Relaxed crystal structures

BaRhSb (P-6m2), relaxed in r2SCAN:
{"group": "P-6m2", "cell": {"a": 4.505, "c": 5.016}, "sites": [["Ba", "1a", 0, 0, 0], ["Rh", "1d", "1/3", "2/3", 0.5], ["Sb", "1f", "2/3", "1/3", 0.5]]}

CsPtSb (P-6m2), relaxed in r2SCAN:
{"group": "P-6m2", "cell": {"a": 4.458, "c": 6.082}, "sites": [["Cs", "1a", 0, 0, 0], ["Pt", "1d", "1/3", "2/3", 0.5], ["Sb", "1f", "2/3", "1/3", 0.5]]}

KPtSb (P-6m2), relaxed in r2SCAN:
{"group": "P-6m2", "cell": {"a": 4.437, "c": 5.311}, "sites": [["K", "1a", 0, 0, 0], ["Pt", "1d", "1/3", "2/3", 0.5], ["Sb", "1f", "2/3", "1/3", 0.5]]}

TiCuSb (Cmcm), relaxed in r2SCAN:
{"group": "Cmcm", "cell": {"a": 4.713, "b": 7.507, "c": 5.75}, "sites": [["Ti", "4a", 0, 0, 0], ["Cu", "4c", 0, 0.3267, 0.25], ["Sb", "4c", 0, 0.6642, 0.25]]}

LaRhSb (P63/mmc), relaxed in r2SCAN:
{"group": "P6_3/mmc", "cell": {"a": 4.515, "c": 8.533}, "sites": [["La", "2a", 0, 0, 0], ["Rh", "2c", "1/3", "2/3", 0.25], ["Sb", "2d", "1/3", "2/3", 0.75]]}

SrPtSb (P63/mmc), relaxed in r2SCAN:
{"group": "P6_3/mmc", "cell": {"a": 4.511, "c": 9.256}, "sites": [["Sr", "2a", 0, 0, 0], ["Pt", "2c", "1/3", "2/3", 0.25], ["Sb", "2d", "1/3", "2/3", 0.75]]}

LaRhSb (P63/mmc), relaxed in r2SCAN:
{"group": "P6_3/mmc", "cell": {"a": 4.512, "c": 17.064}, "sites": [["La", "2a", 0, 0, 0], ["La", "2b", 0, 0, 0.25], ["Rh", "4f", "1/3", "2/3", 0.12], ["Sb", "4f", "1/3", "2/3", 0.6274]]}
